Relaxed surfaces of Co2Ge3S3 (R-3)

Miller indices refer to the conventional cell with roughly a = 11.3 Å, c = 13.9 Å. A slab's termination, or an adsorbate's site, needn't be the most stable one. Unless it was free, the lattice is the bulk crystal's, which may come from another functional.

A (10-11) slab (16 Co, 24 Ge and 24 S atoms), relaxed in r2SCAN with the first 24 atoms held:
64
Lattice="7.9992 0 0 -0.0127 7.9992 0 0 0 28.8566" pbc="T T F"
S 1.202 4.049 12.197
Ge 6.645 4.03 12.224
S 7.982 1.198 12.257
Ge 7.952 6.825 12.356
Co 6.006 1.957 12.972
Co 2.01 5.98 12.983
Co 1.909 2.075 13.057
Co 5.914 6.054 13.09
Ge 3.981 2.824 13.698
Ge 2.645 0.039 13.829
S 5.207 0.029 13.847
S 3.939 5.195 13.795
Ge 6.774 2.694 15.009
S 1.147 2.794 15.03
S 6.788 5.256 15.02
Ge 1.162 5.356 15.04
S 2.741 0.022 16.202
Ge 5.303 0.012 16.22
S 3.996 2.855 16.254
Ge 3.954 5.226 16.351
Co 2.021 1.996 16.959
Co 6.026 5.975 16.993
Co 5.925 2.071 17.067
Co 1.93 6.093 17.078
Ge 6.612 2.708 6.818
S 1.117 2.798 6.946
S 6.718 5.291 6.925
Ge 0.896 4.995 7.372
S 2.856 0.015 8.093
Ge 5.157 0.023 8.423
S 4.014 2.962 8.382
Ge 3.979 5.143 8.692
Co 2.062 1.995 8.94
Co 5.953 2.093 9.025
Co 6.041 5.989 8.985
Co 1.953 6.079 9.067
Ge 0.004 1.231 9.564
S 6.774 3.97 9.832
S 7.972 6.868 9.779
Ge 1.3 3.956 9.87
S 5.135 1.242 11.001
Ge 2.756 1.335 11.013
Ge 5.166 6.722 11.035
S 2.773 6.795 11.055
Ge 7.984 1.216 17.702
S 7.954 6.85 17.808
Ge 1.267 4.018 17.886
S 6.729 4.003 17.909
S 5.169 1.238 18.951
Ge 2.787 1.319 18.992
Ge 5.183 6.727 19
S 2.795 6.808 19.032
S 7.963 1.184 20.25
Ge 6.642 4.038 20.344
S 1.135 4.056 20.338
Ge 7.945 6.822 20.425
Co 5.917 1.882 20.864
Co 1.907 2.048 20.927
Co 2.077 6.021 20.879
Co 5.831 6.122 21.039
Ge 3.946 2.876 21.373
S 3.953 5.151 21.562
Ge 2.752 0.072 21.653
S 5.164 0.034 21.84

A (10-11) slab (16 Co, 24 Ge and 24 S atoms), relaxed in r2SCAN:
64
Lattice="7.9992 0 0 -0.0127 7.9992 0 0 0 30.0288" pbc="T T F"
Ge 1.094 5.549 6.921
S 6.922 5.518 6.961
S 2.772 0.029 8.143
S 3.967 2.899 8.429
Ge 5.097 7.991 8.44
Ge 3.948 5.16 8.667
Co 2.09 1.915 9.007
Co 6.01 5.993 8.987
Co 1.945 6.106 9.08
Co 5.845 2.045 9.179
Ge 7.986 1.211 9.68
Ge 1.246 3.999 9.664
S 6.755 4.008 9.77
S 7.966 6.847 9.816
S 5.152 1.232 11.026
Ge 2.755 1.305 11.048
Ge 5.146 6.698 11.042
S 2.778 6.811 11.081
S 1.205 4.057 12.124
S 7.984 1.205 12.246
Ge 6.682 4.032 12.171
Ge 7.953 6.824 12.334
Co 6.013 1.961 12.956
Co 1.908 2.089 13.046
Co 2.008 5.984 12.979
Co 5.919 6.046 13.086
Ge 3.986 2.834 13.688
Ge 2.633 0.043 13.828
S 5.213 0.029 13.84
S 3.938 5.197 13.791
Ge 6.773 2.708 15
S 1.15 2.806 15.017
S 6.786 5.244 15.011
Ge 1.162 5.342 15.029
S 2.735 0.022 16.189
Ge 5.315 0.008 16.2
S 3.998 2.853 16.238
Ge 3.95 5.216 16.341
Co 2.016 2.004 16.942
Co 6.028 5.961 16.983
Co 5.928 2.066 17.05
Co 1.922 6.089 17.073
Ge 7.982 1.226 17.695
S 7.951 6.845 17.782
Ge 1.253 4.018 17.858
S 6.73 3.993 17.905
S 5.157 1.239 18.948
Ge 2.79 1.352 18.987
Ge 5.18 6.745 18.981
S 2.783 6.819 19.003
S 7.969 1.203 20.213
S 1.18 4.042 20.259
Ge 7.949 6.839 20.349
Ge 6.689 4.051 20.365
Co 2.09 6.005 20.849
Co 5.99 1.945 20.948
Co 1.925 2.057 21.042
Co 5.846 6.135 21.022
Ge 3.987 2.89 21.362
Ge 2.839 0.059 21.588
S 3.969 5.151 21.6
S 5.176 0.022 21.886
S 1.013 2.532 23.068
Ge 6.841 2.501 23.108

A (01-12) slab (16 Co, 24 Ge and 24 S atoms), relaxed in r2SCAN with the first 24 atoms held:
64
Lattice="7.9992 0 0 0 11.3036 0 0 0 24.59" pbc="T T F"
S 1.147 1.952 10.098
S 2.798 7.589 10.116
Co 2.021 0.023 10.898
S 3.939 4.523 10.925
Co 2.01 5.652 10.907
Ge 7.983 10.263 10.87
Co 5.925 0 11.026
S 3.996 1.129 11.007
Co 5.914 5.628 11.035
Ge 7.952 6.692 11.062
S 6.788 3.7 11.834
S 5.138 9.367 11.816
Ge 1.162 3.755 11.919
Ge 2.766 9.408 11.912
S 7.969 8.439 12.671
Ge 3.954 2.736 12.754
Ge 1.29 0.841 12.941
S 6.733 0.808 12.947
Ge 2.632 6.508 12.961
S 5.195 6.487 12.967
Co 6.026 2.811 13.736
Co 5.993 8.469 13.713
Co 1.93 2.834 13.88
Co 1.896 8.493 13.857
S 5.245 0.875 7.209
S 7.94 2.583 7.167
S 6.669 6.464 7.213
Ge 1.123 6.571 7.203
Ge 2.931 1.034 7.338
Ge 3.986 8.37 7.435
Co 6.093 2.79 8.136
Co 1.755 2.816 8.244
Co 6.044 8.385 8.174
Co 1.966 8.421 8.324
S 1.202 4.871 8.935
Ge 6.684 4.86 8.936
S 2.75 10.525 8.884
Ge 5.348 10.504 8.907
Ge 3.993 2.956 9.137
S 7.972 8.527 9.255
Ge 6.773 1.921 10.065
Ge 5.16 7.546 10.079
S 2.758 4.78 14.6
Ge 5.246 4.782 14.591
Ge 6.64 10.441 14.597
S 1.164 10.473 14.629
Ge 3.975 8.574 14.916
S 7.95 2.942 14.966
Ge 5.157 1.98 15.749
S 2.788 2.013 15.831
Ge 6.741 7.647 15.753
S 1.139 7.673 15.824
Ge 7.978 4.948 16.334
Co 2.094 5.737 16.34
Co 1.994 0.047 16.361
S 3.937 10.408 16.364
Ge 7.92 0.943 16.535
Co 5.855 5.653 16.563
S 4.015 6.808 16.6
Co 5.906 11.273 16.559
S 5.142 3.746 17.42
Ge 2.763 3.85 17.438
S 6.775 9.401 17.416
Ge 1.153 9.499 17.525

A (31-42) slab (40 Co, 60 Ge and 60 S atoms), relaxed in r2SCAN:
160
Lattice="7.9992 0 0 0.0509 25.3078 0 0 0 28.7188" pbc="T T F"
S 4.034 7.71 7.106
Co 5.811 7.453 8.167
Co 2.247 7.675 8.2
Ge 2.767 11.344 8.636
S 5.292 11.251 8.82
S 6.888 23.974 8.834
Ge 0.051 7.236 8.939
S 8.01 15.38 8.851
Ge 4.055 2.835 8.976
S 2.949 14.317 9.215
S 1.132 1.774 9.326
Ge 1.102 23.847 9.275
S 4.054 0.524 9.41
Co 1.974 3.741 9.402
Ge 2.834 5.88 9.403
Co 1.923 16.29 9.387
Ge 1.193 18.473 9.401
Co 5.995 3.91 9.531
S 5.199 5.947 9.498
Ge 5.174 14.402 9.527
Co 6.173 16.43 9.537
S 6.83 18.542 9.494
S 1.354 21.62 9.525
Ge 6.825 21.572 9.538
Ge 6.875 1.865 9.601
S 0.029 4.829 9.673
S 2.775 9.07 9.697
Ge 5.285 9.091 9.674
Ge 0.026 13.167 9.754
Ge 4.011 16.982 9.865
Co 5.99 -0.002 10.533
Co 2.091 0.093 10.534
Co 5.977 12.574 10.545
Co 2.106 12.691 10.528
S 8.009 7.87 11.241
S 5.234 3.649 11.517
Ge 2.719 3.659 11.497
Ge 1.314 16.37 11.521
Ge 4.095 20.661 11.469
S 3.983 12.151 11.557
S 6.819 16.324 11.582
Ge 0.061 24.993 11.566
S 1.225 19.378 11.745
Co 2.024 21.464 11.732
S 2.855 6.711 11.771
Co 1.984 8.788 11.786
Ge 1.238 10.944 11.752
Ge 6.861 19.407 11.78
Co 6.133 21.585 11.796
Ge 2.923 23.637 11.801
Ge 5.233 6.786 11.852
Co 6.091 8.925 11.86
S 6.86 11.005 11.917
S 5.27 23.684 11.86
S 4.065 18.176 12.02
Ge 8.007 5.463 12.056
S 2.791 1.393 12.211
Ge 5.3 1.392 12.234
Ge 6.697 14.04 12.229
S 1.269 14.093 12.173
S 0.077 22.499 12.317
Ge 4.01 9.744 12.363
Co 5.975 4.998 13.098
Co 2.055 5.127 13.134
Co 5.996 17.687 13.099
Co 2.099 17.813 13.135
S 0.022 0.292 13.831
Ge 4.025 13.012 13.787
S 6.806 8.73 14.01
Ge 1.332 8.751 13.98
Ge 2.729 21.376 13.953
S 5.278 21.356 13.962
S 3.999 4.617 14.148
Ge 0.06 17.379 14.117
S 2.904 24.405 14.236
Co 2.001 1.208 14.304
S 1.21 11.787 14.253
Ge 6.851 11.83 14.341
Co 1.963 13.895 14.319
Ge 5.272 24.478 14.326
Co 6.087 1.315 14.4
Ge 1.199 3.381 14.378
Co 6.049 14.002 14.415
Ge 2.829 16.041 14.392
S 6.84 3.423 14.466
S 5.197 16.114 14.483
S 4.051 10.594 14.571
Ge 8.041 23.14 14.602
S 1.244 6.481 14.709
Ge 6.718 6.46 14.739
Ge 5.372 19.142 14.766
S 2.823 19.162 14.757
Ge 4.025 2.198 14.932
S 8.028 14.918 14.888
Co 5.996 10.083 15.585
Co 2.075 10.212 15.621
Co 6.002 22.705 15.584
Co 2.105 22.831 15.62
Ge 4.04 5.467 16.356
S 8.024 18.019 16.402
S 6.782 1.118 16.546
Ge 1.353 1.171 16.49
Ge 2.75 13.819 16.485
S 5.259 13.818 16.508
Ge 0.043 9.747 16.663
S 4.036 22.342 16.699
S 1.19 4.206 16.802
Co 1.959 6.286 16.858
Co 6.066 6.423 16.933
Ge 2.817 8.425 16.866
S 5.196 8.5 16.947
S 2.831 16.834 16.859
Ge 5.179 16.881 16.918
Co 1.968 18.933 16.923
Ge 1.24 21.111 16.938
Ge 6.812 4.267 16.967
Co 6.077 19.054 16.987
S 6.876 21.14 16.974
S 1.282 24.194 17.136
S 4.067 3.059 17.161
S 2.816 11.562 17.201
Ge 5.331 11.552 17.222
Ge 0.041 15.526 17.152
Ge 4.006 19.857 17.25
Ge 6.787 24.148 17.198
S 0.041 7.34 17.478
Co 5.944 2.519 18.191
Co 2.073 2.636 18.174
Co 5.96 15.118 18.185
Co 2.06 15.213 18.185
Ge 4.09 23.536 18.854
Ge 0.025 2.043 18.965
Ge 2.766 6.12 19.045
S 5.275 6.14 19.021
S 0.022 10.381 19.046
Ge 1.175 13.345 19.117
Ge 2.876 0.809 19.192
S 2.851 9.263 19.221
Co 2.055 11.3 19.188
Ge 1.276 18.946 19.181
S 6.747 18.898 19.194
S 1.271 21.976 19.225
Co 1.928 24.088 19.182
Ge 5.216 9.331 19.316
Co 6.076 11.469 19.317
S 3.996 14.686 19.309
Ge 6.908 22.046 19.317
Co 6.178 24.228 19.332
S 6.918 13.437 19.393
Ge 7 16.671 19.444
S 5.101 0.893 19.504
Ge 3.995 12.375 19.743
Ge 7.999 7.975 19.78
S 2.758 3.959 19.899
S 1.213 16.544 19.885
S 0.091 25.138 19.868
Ge 5.283 3.866 20.083
Co 5.803 7.535 20.519
Co 2.239 7.758 20.552
S 4.016 7.501 21.612

A (0001) slab (24 Co, 36 Ge and 36 S atoms), relaxed in r2SCAN:
96
Lattice="11.3036 0 0 -5.6518 9.7892 0 0 0 27.9304" pbc="T T F"
S 4.198 8.258 7.038
S 0.875 4.97 7.196
S -1.836 6.799 7.175
S 7.598 1.15 7.937
S 2.85 2.611 7.928
S 6.585 6.01 7.98
Co 5.458 9.637 8.104
Co 2.814 4.801 8.211
Co -2.781 5.052 8.229
Co 5.699 0.089 8.289
Ge 2.984 7.054 8.532
Ge -0.669 4.221 8.55
Ge -1.686 8.42 8.602
Ge 0.954 1.583 9.223
Ge 7.593 3.149 9.218
Ge 4.905 4.953 9.198
Ge 4.49 1.703 9.293
Ge 6.548 8.07 9.335
Ge 9.283 0.112 9.375
Ge 1.94 4.384 10.23
Ge -2.773 5.937 10.274
Ge 0.847 9.234 10.264
Co -0.014 3.263 10.564
Co 5.671 3.26 10.576
Co 2.815 8.126 10.591
Co -2.813 8.2 10.606
S 2.722 0.66 10.704
S 9.367 2.099 10.703
S 4.841 7.08 10.711
S 1.943 6.328 11.634
S 6.47 1.503 11.677
S 3.744 3.443 11.686
S 6.775 4.836 11.68
S -1.125 4.925 11.656
S -0.829 8.31 11.67
S 0.837 2.727 12.569
S -3.716 7.706 12.592
S 2.867 9.141 12.584
Co 8.477 1.606 12.71
Co 2.812 1.656 12.715
Co -0.001 6.524 12.726
Co 5.674 6.526 12.722
Ge 4.805 0.594 13.121
Ge 8.4 3.864 13.121
Ge 3.746 5.34 13.118
Ge -0.848 1.701 13.878
Ge 4.609 8.197 13.883
Ge -3.755 9.686 13.879
Ge 1.043 8.118 14.047
Ge 0.848 4.825 14.052
Ge -1.897 6.63 14.052
Ge 7.558 1.186 14.812
Ge 2.904 2.662 14.809
Ge 6.499 5.932 14.809
Co 0.001 0.002 15.204
Co 5.629 0 15.208
Co -2.812 4.871 15.215
Co 2.826 4.92 15.221
S 2.785 7.174 15.346
S -1.936 8.609 15.339
S -0.837 3.799 15.362
S 7.56 3.083 16.244
S 9.361 0.198 16.297
S 1.125 1.601 16.275
S 4.529 1.69 16.25
S 4.834 5.023 16.254
S 6.481 8.005 16.26
S 1.936 4.427 17.228
S -2.722 5.866 17.226
S 0.811 9.235 17.22
Co -2.839 8.115 17.324
Co 2.837 8.189 17.34
Co 0.014 3.263 17.366
Co 5.633 3.266 17.354
Ge 2.773 0.589 17.657
Ge 9.363 2.142 17.701
Ge 4.804 7.081 17.666
Ge 6.814 4.823 18.638
Ge 2.02 6.414 18.555
Ge -0.896 8.245 18.596
Ge 6.399 1.573 18.733
Ge 3.71 3.377 18.712
Ge -0.954 4.943 18.708
Ge -3.965 7.895 19.328
Ge 0.669 2.305 19.38
Ge 2.668 9.261 19.399
Co 5.604 6.437 19.642
Co 2.781 1.474 19.701
Co 8.49 1.725 19.719
Co 0.194 6.678 19.826
S 4.718 0.516 19.95
S 8.454 3.916 20.002
S 3.706 5.376 19.994
S -0.875 1.556 20.734
S -3.816 9.517 20.755
S 1.454 8.057 20.893

A (10-11) slab (32 Co, 48 Ge and 48 S atoms), relaxed in r2SCAN:
128
Lattice="7.9992 0 0 0.0255 15.9984 0 0 0 30.0758" pbc="T T F"
Ge 6.757 2.708 6.855
S 1.316 2.781 6.881
S 6.842 5.199 7.006
Ge 1.072 4.951 7.357
S 4.057 6.866 8.094
S 4.089 14.825 8.263
Ge 4.062 1.216 8.422
S 1.136 8.08 8.413
Ge 4.063 9.197 8.408
S 1.162 15.965 8.472
Ge 6.877 8.075 8.693
Ge 6.935 15.997 8.697
Co 1.994 1.983 8.93
Co 6.102 2.072 9.049
Co 5.993 6.013 9.002
Co 2.092 6.095 9.023
Co 1.988 9.934 9.094
Co 5.93 14.016 9.112
Co 2.168 14.152 9.177
Co 6.004 10.048 9.268
Ge 2.887 4.016 9.665
S 0.032 10.838 9.71
Ge 2.841 12 9.706
S 0.032 2.809 9.814
S 5.226 4.05 9.754
S 5.197 12.057 9.839
Ge 0.06 13.303 9.766
Ge 0.013 5.377 9.876
Ge 2.66 1.205 11.006
S 5.233 1.18 11.044
S 2.793 6.807 11.023
Ge 5.308 6.797 11.05
Ge 2.741 9.194 11.055
S 5.246 9.177 11.08
S 2.811 14.804 11.09
Ge 5.322 14.815 11.12
Ge 7.993 2.684 12.197
S 2.852 3.982 12.238
S 0.023 5.247 12.225
Ge 0.019 10.699 12.172
S 0.027 13.248 12.178
Ge 5.224 4.022 12.347
S 2.862 11.984 12.278
Ge 5.232 12.023 12.38
Co 5.96 1.948 13.001
Co 1.996 5.958 12.961
Co 5.981 9.951 13.014
Co 2.004 13.959 12.98
Co 2.051 2.055 13.06
Co 6.089 6.042 13.088
Co 2.067 10.057 13.085
Co 6.108 14.044 13.118
Ge 1.223 8 13.702
Ge 1.23 15.995 13.706
S 6.837 0.025 13.818
Ge 4.018 6.688 13.832
S 6.851 8.021 13.805
S 3.987 1.247 13.853
S 4.006 9.252 13.881
Ge 4.03 14.669 13.867
S 1.243 2.842 14.988
Ge 6.705 2.823 15.02
Ge 1.348 5.22 15.043
S 1.259 10.844 15.007
Ge 6.715 10.816 15.032
S 6.804 5.193 15.069
Ge 1.358 13.213 15.056
S 6.819 13.194 15.088
Ge 4.033 1.367 16.208
S 4.057 6.784 16.194
Ge 4.045 9.349 16.243
S 4.076 14.79 16.223
S 1.2 0.013 16.258
S 1.212 8.016 16.27
Ge 6.833 0.041 16.37
Ge 6.84 8.036 16.374
Co 1.955 1.993 16.957
Co 5.996 5.979 16.991
Co 1.974 9.995 16.987
Co 6.012 13.982 17.016
Co 6.059 2.077 17.096
Co 2.082 6.085 17.062
Co 6.067 10.078 17.114
Co 2.103 14.089 17.074
Ge 2.831 4.014 17.696
Ge 2.839 12.014 17.729
S 5.201 4.053 17.798
S 5.21 12.055 17.838
S 0.036 2.788 17.897
Ge 0.045 5.338 17.904
S 0.041 10.79 17.85
Ge 0.069 13.353 17.878
Ge 2.741 1.221 18.956
S 5.252 1.233 18.986
Ge 5.322 6.843 19.021
S 2.817 6.859 18.996
Ge 2.755 9.239 19.026
S 2.83 14.856 19.031
S 5.27 9.229 19.053
Ge 5.403 14.832 19.07
S 2.866 3.979 20.237
Ge 0.051 10.659 20.199
Ge 8.003 2.733 20.31
S 2.837 11.986 20.322
S 0.032 13.228 20.262
Ge 5.222 4.036 20.37
S 0.032 5.199 20.365
Ge 5.176 12.021 20.411
Co 2.059 5.989 20.808
Co 5.895 1.884 20.899
Co 2.133 2.02 20.964
Co 6.075 6.103 20.982
Co 1.961 13.964 21.027
Co 5.971 9.942 21.053
Co 2.07 10.023 21.074
Co 6.069 14.054 21.146
Ge 1.128 0.04 21.379
Ge 1.186 7.962 21.383
S 6.901 0.072 21.604
Ge 4 6.839 21.668
S 6.927 7.957 21.663
Ge 4.001 14.82 21.653
S 3.973 1.212 21.812
S 4.006 9.171 21.981
Ge 6.991 11.085 22.719
S 1.22 10.837 23.07
Ge 1.306 13.329 23.221
S 6.747 13.255 23.194
